Relaxed structures: R3m GeTe(11-20) on P63/mmc MoTe2(0001)

4 cells of GeTe(11-20) on 10 of MoTe2(0001), with [2-201] along [1-100]; the film is strained by +4.9% and +0.1% in the plane and −1.6% along its normal. The learned potential PET-MAD placed the film on the substrate, for up to three pairs of terminations. DFT then relaxed up to 6 Å on each side of the interface, with the rest of the substrate held and the rest of the film rigid, and the same atoms of each slab alone.

The interface (44 Ge, 40 Mo and 124 Te atoms), relaxed in r2SCAN+rVV10:
208
Lattice="0 6.1415 0 -17.7291 0 0 0 0 64" pbc="T T F"
Te -15.961 1.024 7.601
Te -12.415 1.024 7.601
Te -8.87 1.024 7.601
Te -5.324 1.024 7.601
Te -1.778 1.024 7.601
Te -14.188 4.094 7.601
Te -10.642 4.094 7.601
Te -7.097 4.094 7.601
Te -3.551 4.094 7.601
Te -0.005 4.094 7.601
Mo -14.19 2.048 9.391
Mo -10.644 2.048 9.391
Mo -7.099 2.048 9.391
Mo -3.553 2.048 9.391
Mo -0.007 2.048 9.391
Mo -15.963 5.119 9.391
Mo -12.417 5.119 9.391
Mo -8.871 5.119 9.391
Mo -5.326 5.119 9.391
Mo -1.78 5.119 9.391
Te -15.962 1.024 11.184
Te -12.416 1.024 11.184
Te -8.87 1.024 11.184
Te -5.325 1.024 11.184
Te -1.779 1.024 11.184
Te -14.189 4.094 11.184
Te -10.643 4.094 11.184
Te -7.098 4.094 11.184
Te -3.552 4.094 11.184
Te -0.006 4.094 11.184
Te -14.183 2.047 14.662
Te -10.637 2.047 14.662
Te -7.092 2.047 14.662
Te -3.546 2.047 14.662
Te 0 2.047 14.662
Te -15.956 5.118 14.662
Te -12.41 5.118 14.662
Te -8.865 5.118 14.662
Te -5.319 5.118 14.662
Te -1.773 5.118 14.662
Mo -15.956 1.024 16.458
Mo -12.41 1.024 16.458
Mo -8.865 1.024 16.458
Mo -5.319 1.024 16.458
Mo -1.773 1.024 16.458
Mo -14.183 4.094 16.458
Mo -10.637 4.094 16.458
Mo -7.092 4.094 16.458
Mo -3.546 4.094 16.458
Mo 0 4.094 16.458
Te -14.183 2.047 18.253
Te -10.637 2.047 18.253
Te -7.092 2.047 18.253
Te -3.546 2.047 18.253
Te 0 2.047 18.253
Te -15.956 5.118 18.253
Te -12.41 5.118 18.253
Te -8.865 5.118 18.253
Te -5.319 5.118 18.253
Te -1.773 5.118 18.253
Te -15.956 1.024 21.782
Te -12.41 1.024 21.782
Te -8.865 1.024 21.782
Te -5.319 1.024 21.782
Te -1.773 1.024 21.782
Te -14.183 4.094 21.782
Te -10.637 4.094 21.782
Te -7.092 4.094 21.782
Te -3.546 4.094 21.782
Te 0 4.094 21.782
Mo -14.183 2.047 23.577
Mo -10.637 2.047 23.577
Mo -7.092 2.047 23.577
Mo -3.546 2.047 23.577
Mo 0 2.047 23.577
Mo -15.956 5.118 23.577
Mo -12.41 5.118 23.577
Mo -8.865 5.118 23.577
Mo -5.319 5.118 23.577
Mo -1.773 5.118 23.577
Te -15.956 1.024 25.373
Te -12.41 1.024 25.373
Te -8.865 1.024 25.373
Te -5.319 1.024 25.373
Te -1.773 1.024 25.373
Te -14.183 4.094 25.373
Te -10.637 4.094 25.373
Te -7.092 4.094 25.373
Te -3.546 4.094 25.373
Te 0 4.094 25.373
Te -15.955 5.099 28.849
Te -12.408 5.095 28.845
Te -8.861 5.105 28.847
Te -5.314 5.116 28.85
Te -17.726 2.018 28.865
Te -14.181 2 28.853
Te -10.635 2.01 28.855
Te -7.089 2.033 28.865
Te -3.541 2.038 28.872
Te -1.77 5.112 28.853
Mo -14.18 4.048 30.622
Mo -10.632 4.062 30.628
Mo -7.086 4.096 30.642
Mo -3.545 4.104 30.649
Mo 0 4.074 30.637
Mo -15.95 0.996 30.666
Mo -12.407 0.994 30.661
Mo -8.865 0.998 30.658
Mo -5.318 1.003 30.659
Mo -1.767 1.001 30.666
Te -10.629 2.032 32.447
Te 0 2.041 32.447
Te -7.088 2.055 32.426
Te -3.549 2.061 32.426
Te -15.938 5.064 32.422
Te -12.415 5.059 32.414
Te -8.88 5.08 32.439
Te -14.177 2.023 32.459
Te -5.321 5.1 32.463
Te -1.755 5.088 32.453
Te -16.561 0.315 35.825
Te -12.121 0.326 35.827
Te -7.686 0.289 35.817
Te -3.262 0.28 35.816
Ge -3.237 2.946 35.859
Ge -16.538 2.969 35.864
Ge -12.108 2.978 35.871
Ge -7.676 2.956 35.867
Ge -14.463 0.1 37.645
Ge -10.015 0.098 37.644
Ge -5.591 0.081 37.645
Ge -1.172 0.083 37.649
Te -5.413 3.346 37.654
Te -0.985 3.35 37.658
Te -14.282 3.359 37.657
Te -9.844 3.356 37.661
Te -16.585 0.315 39.882
Te -12.153 0.315 39.884
Te -7.722 0.32 39.879
Te -3.29 0.316 39.877
Ge -16.819 3.042 39.946
Ge -12.387 3.043 39.949
Ge -7.953 3.044 39.947
Ge -3.521 3.039 39.944
Ge -14.675 0.098 41.901
Ge -10.242 0.098 41.901
Ge -5.81 0.098 41.901
Ge -1.378 0.098 41.901
Te -14.388 3.367 41.901
Te -9.955 3.367 41.901
Te -5.523 3.367 41.901
Te -1.091 3.367 41.901
Te -16.604 0.296 43.957
Te -12.171 0.296 43.957
Te -7.739 0.296 43.957
Te -3.307 0.296 43.957
Ge -16.891 3.168 43.957
Ge -12.459 3.168 43.957
Ge -8.026 3.168 43.957
Ge -3.594 3.168 43.957
Ge -14.675 0.098 46.013
Ge -10.242 0.098 46.013
Ge -5.81 0.098 46.013
Ge -1.378 0.098 46.013
Te -14.388 3.367 46.013
Te -9.955 3.367 46.013
Te -5.523 3.367 46.013
Te -1.091 3.367 46.013
Te -16.604 0.296 48.069
Te -12.171 0.296 48.069
Te -7.739 0.296 48.069
Te -3.307 0.296 48.069
Ge -16.891 3.168 48.069
Ge -12.459 3.168 48.069
Ge -8.026 3.168 48.069
Ge -3.594 3.168 48.069
Ge -14.675 0.098 50.125
Ge -10.242 0.098 50.125
Ge -5.81 0.098 50.125
Ge -1.378 0.098 50.125
Te -14.388 3.367 50.125
Te -9.955 3.367 50.125
Te -5.523 3.367 50.125
Te -1.091 3.367 50.125
Ge -16.818 3.056 52.091
Ge -12.386 3.056 52.091
Ge -7.954 3.056 52.091
Ge -3.521 3.056 52.091
Te -16.583 0.318 52.175
Te -12.151 0.318 52.175
Te -7.719 0.318 52.175
Te -3.286 0.318 52.175
Te -14.304 3.382 54.347
Te -9.872 3.382 54.347
Te -5.439 3.382 54.347
Te -1.007 3.382 54.347
Ge -14.476 0.144 54.52
Ge -10.043 0.144 54.52
Ge -5.611 0.144 54.52
Ge -1.179 0.144 54.52
Ge -16.564 3.044 56.118
Ge -12.132 3.044 56.118
Ge -7.7 3.044 56.118
Ge -3.268 3.044 56.118
Te -16.571 0.35 56.366
Te -12.139 0.35 56.366
Te -7.707 0.35 56.366
Te -3.275 0.35 56.366

The strained slab of R3m GeTe(11-20) alone (44 Ge and 44 Te atoms), relaxed in r2SCAN+rVV10:
88
Lattice="0 6.1415 0 -17.7291 0 0 0 0 34.56" pbc="T T F"
Te -16.543 0.318 6.973
Te -12.111 0.318 6.975
Te -7.679 0.318 6.975
Te -3.247 0.318 6.973
Ge -16.522 2.971 7.193
Ge -12.09 2.971 7.194
Ge -7.658 2.97 7.193
Ge -3.226 2.97 7.193
Ge -14.453 0.093 8.815
Ge -10.019 0.093 8.816
Ge -5.587 0.093 8.814
Ge -1.156 0.093 8.814
Te -14.27 3.336 8.96
Te -9.837 3.336 8.96
Te -5.405 3.335 8.96
Te -0.973 3.334 8.96
Te -16.561 0.292 11.116
Te -12.128 0.293 11.117
Te -7.696 0.294 11.116
Te -3.264 0.294 11.116
Ge -16.794 3.012 11.223
Ge -12.362 3.013 11.224
Ge -7.929 3.014 11.224
Ge -3.497 3.013 11.223
Ge -14.659 0.06 13.168
Ge -10.227 0.06 13.168
Ge -5.795 0.06 13.168
Ge -1.362 0.06 13.168
Te -14.372 3.329 13.168
Te -9.94 3.329 13.168
Te -5.508 3.329 13.168
Te -1.075 3.329 13.168
Te -16.588 0.259 15.224
Te -12.156 0.259 15.224
Te -7.724 0.259 15.224
Te -3.292 0.259 15.224
Ge -16.875 3.131 15.224
Ge -12.443 3.131 15.224
Ge -8.011 3.131 15.224
Ge -3.579 3.131 15.224
Ge -14.659 0.06 17.28
Ge -10.227 0.06 17.28
Ge -5.795 0.06 17.28
Ge -1.362 0.06 17.28
Te -14.372 3.329 17.28
Te -9.94 3.329 17.28
Te -5.508 3.329 17.28
Te -1.075 3.329 17.28
Te -16.588 0.259 19.336
Te -12.156 0.259 19.336
Te -7.724 0.259 19.336
Te -3.292 0.259 19.336
Ge -16.875 3.131 19.336
Ge -12.443 3.131 19.336
Ge -8.011 3.131 19.336
Ge -3.579 3.131 19.336
Ge -14.659 0.06 21.392
Ge -10.227 0.06 21.392
Ge -5.795 0.06 21.392
Ge -1.362 0.06 21.392
Te -14.372 3.329 21.392
Te -9.94 3.329 21.392
Te -5.508 3.329 21.392
Te -1.075 3.329 21.392
Te -16.568 0.28 23.441
Te -12.136 0.28 23.441
Te -7.703 0.28 23.441
Te -3.271 0.28 23.441
Ge -16.803 3.018 23.358
Ge -12.37 3.018 23.358
Ge -7.938 3.018 23.358
Ge -3.506 3.018 23.358
Te -14.289 3.344 25.614
Te -9.856 3.344 25.614
Te -5.424 3.344 25.614
Te -0.992 3.344 25.614
Ge -14.46 0.106 25.786
Ge -10.028 0.106 25.786
Ge -5.596 0.106 25.786
Ge -1.164 0.106 25.786
Ge -16.549 3.006 27.385
Ge -12.117 3.006 27.385
Ge -7.685 3.006 27.385
Ge -3.252 3.006 27.385
Te -16.556 0.313 27.632
Te -12.124 0.313 27.632
Te -7.691 0.313 27.632
Te -3.259 0.313 27.632
